Relaxed structures: Immm V3B4(112) on P63/mmc Ru(10-10)

2 cells of V3B4(112) on 5 of Ru(10-10), with [1-10] along [0001]; the film is strained by +0.8% and −2.3% in the plane and +0.5% along its normal. The learned potential PET-MAD placed the film on the substrate, for up to three pairs of terminations. DFT then relaxed up to 6 Å on each side of the interface, with the rest of the substrate held and the rest of the film rigid, and the same atoms of each slab alone.

The interface (48 B, 50 Ru and 36 V atoms), relaxed in r2SCAN+rVV10:
134
Lattice="0 4.2669 0 -13.4958 0 0 0 0 35.84" pbc="T T F"
Ru -10.796 3.196 6.742
Ru -8.097 3.196 6.742
Ru -5.397 3.196 6.742
Ru -2.698 3.196 6.742
Ru 0.001 3.196 6.742
Ru -12.144 1.063 7.403
Ru -9.445 1.063 7.403
Ru -6.746 1.063 7.403
Ru -4.047 1.063 7.403
Ru -1.348 1.063 7.403
Ru -12.147 3.199 8.927
Ru -9.448 3.199 8.927
Ru -6.749 3.199 8.927
Ru -4.05 3.199 8.927
Ru -1.35 3.199 8.927
Ru -10.797 1.065 9.697
Ru -8.098 1.065 9.697
Ru -5.399 1.065 9.697
Ru -2.699 1.065 9.697
Ru 0 1.065 9.697
Ru -10.797 3.2 11.281
Ru -8.098 3.2 11.281
Ru -5.399 3.2 11.281
Ru -2.7 3.2 11.281
Ru -0.001 3.2 11.281
Ru -6.757 1.061 12.011
Ru -4.043 1.054 12.024
Ru -12.145 1.072 12.067
Ru -9.464 1.072 12.059
Ru -1.339 1.062 12.053
Ru -12.145 3.221 13.646
Ru -9.467 3.207 13.648
Ru -6.756 3.193 13.584
Ru -4.04 3.169 13.606
Ru -1.33 3.189 13.643
Ru -5.413 1.048 14.264
Ru -2.687 1.048 14.334
Ru -8.068 1.064 14.316
Ru -13.493 1.071 14.404
Ru -10.821 1.086 14.446
Ru -8.058 3.205 15.85
Ru -5.418 3.121 15.874
Ru -2.705 3.115 15.944
Ru -0.013 3.237 15.963
Ru -10.816 3.272 16.084
Ru -4.116 0.908 16.48
Ru -9.345 1.106 16.619
Ru -6.697 1.061 16.635
Ru -1.447 1.002 16.735
Ru -12.221 1.199 16.836
B -3.009 4.073 18.041
B -9.853 3.911 18.114
B -0.194 0.74 18.373
V -3.615 1.988 18.428
B -7.039 0.724 18.545
V -10.448 1.85 18.536
V -7.845 2.867 18.619
V -1.056 2.932 18.616
V -5.181 3.997 18.807
B -8.67 0.729 18.856
B -1.831 0.81 18.889
V -11.947 3.907 18.887
B -5.817 1.862 18.976
B -12.569 1.807 19.073
B -9.156 1.781 20.218
B -2.385 1.839 20.195
B -6.359 2.876 20.33
V -3.019 3.986 20.336
B -13.117 2.868 20.369
V -9.788 3.928 20.383
V -0.417 0.743 20.64
V -7.168 0.734 20.652
V -11.321 1.772 20.915
V -4.562 1.8 20.881
B -7.966 2.857 20.893
B -1.219 2.884 20.898
B -11.929 3.905 21.101
B -5.171 3.928 21.06
B -8.525 3.889 22.205
B -1.785 3.908 22.2
B -12.482 0.684 22.402
B -5.727 0.69 22.384
V -9.143 1.756 22.411
V -2.397 1.769 22.394
V -13.29 2.819 22.666
V -6.533 2.818 22.656
B -7.343 0.678 22.928
B -0.595 0.678 22.928
V -10.676 3.876 22.921
V -3.928 3.876 22.921
B -11.289 1.742 23.121
B -4.542 1.742 23.121
B -7.9 1.723 24.226
B -1.152 1.723 24.226
B -11.846 2.786 24.42
B -5.098 2.786 24.42
V -8.513 3.856 24.427
V -1.765 3.856 24.427
V -12.65 0.641 24.67
V -5.902 0.641 24.67
V -10.039 1.698 24.935
V -3.291 1.698 24.935
B -13.455 2.765 24.944
B -6.707 2.765 24.944
B -10.655 3.832 25.13
B -3.907 3.832 25.13
B -7.256 3.801 26.239
B -0.508 3.801 26.239
B -11.213 0.596 26.427
B -4.465 0.596 26.427
V -7.881 1.664 26.454
V -1.133 1.664 26.454
V -12.016 2.715 26.667
V -5.269 2.715 26.667
V -9.403 3.779 26.938
V -2.655 3.779 26.938
B -12.821 0.588 26.972
B -6.073 0.588 26.972
B -10.038 1.661 27.162
B -3.29 1.661 27.162
B -13.339 1.594 28.38
B -6.591 1.594 28.38
V -7.246 3.722 28.411
V -0.498 3.722 28.411
V -11.352 0.5 28.596
V -4.604 0.5 28.596
B -10.572 2.66 28.657
B -3.825 2.66 28.657
V -8.773 1.565 28.883
V -2.025 1.565 28.883
B -12.202 2.705 28.959
B -5.454 2.705 28.959
B -9.333 3.755 29.136
B -2.585 3.755 29.136

The strained slab of Immm V3B4(112) alone (48 B and 36 V atoms), relaxed in r2SCAN+rVV10:
84
Lattice="0 4.2669 0 -13.4958 0 0 0 0 24" pbc="T T F"
B -9.863 3.952 6.513
B -3.115 3.952 6.513
B -6.981 0.73 6.712
B -0.234 0.73 6.712
V -10.412 1.868 6.76
V -3.664 1.868 6.76
B -8.612 0.772 6.974
B -1.865 0.772 6.974
V -7.856 2.912 7.054
V -1.109 2.912 7.054
B -5.838 1.85 7.242
B -12.586 1.85 7.242
V -11.935 3.979 7.255
V -5.187 3.979 7.255
B -9.154 1.775 8.493
B -2.406 1.775 8.493
B -13.118 2.852 8.667
B -6.37 2.852 8.667
V -9.783 3.932 8.716
V -3.035 3.932 8.716
V -7.176 0.725 8.982
V -0.429 0.725 8.982
V -11.317 1.773 9.212
V -4.569 1.773 9.212
B -7.977 2.839 9.229
B -1.229 2.839 9.229
B -11.937 3.898 9.428
B -5.189 3.898 9.428
B -8.535 3.873 10.537
B -1.787 3.873 10.537
B -12.484 0.67 10.723
B -5.736 0.67 10.723
V -9.149 1.745 10.73
V -2.401 1.745 10.73
V -13.29 2.796 10.991
V -6.542 2.796 10.991
V -10.681 3.854 11.25
V -3.933 3.854 11.25
B -7.348 0.656 11.256
B -0.6 0.656 11.256
B -11.295 1.72 11.449
B -4.547 1.72 11.449
B -7.905 1.701 12.555
B -1.157 1.701 12.555
B -11.851 2.764 12.748
B -5.104 2.764 12.748
V -8.518 3.834 12.756
V -1.77 3.834 12.756
V -12.655 0.619 12.998
V -5.908 0.619 12.998
V -10.044 1.676 13.263
V -3.296 1.676 13.263
B -13.461 2.743 13.273
B -6.713 2.743 13.273
B -10.66 3.81 13.458
B -3.912 3.81 13.458
B -7.262 3.779 14.568
B -0.514 3.779 14.568
B -11.219 0.574 14.756
B -4.471 0.574 14.756
V -7.886 1.642 14.783
V -1.138 1.642 14.783
V -12.022 2.694 14.995
V -5.274 2.694 14.995
B -12.826 0.566 15.3
B -6.079 0.566 15.3
V -9.408 3.757 15.266
V -2.66 3.757 15.266
B -10.043 1.639 15.49
B -3.296 1.639 15.49
B -13.344 1.572 16.708
B -6.596 1.572 16.708
V -7.252 3.7 16.739
V -0.503 3.7 16.739
V -11.357 0.478 16.924
V -4.61 0.478 16.924
B -10.578 2.639 16.985
B -3.83 2.639 16.985
V -8.778 1.544 17.212
V -2.03 1.544 17.212
B -12.207 2.683 17.287
B -5.459 2.683 17.287
B -9.338 3.733 17.464
B -2.591 3.733 17.464
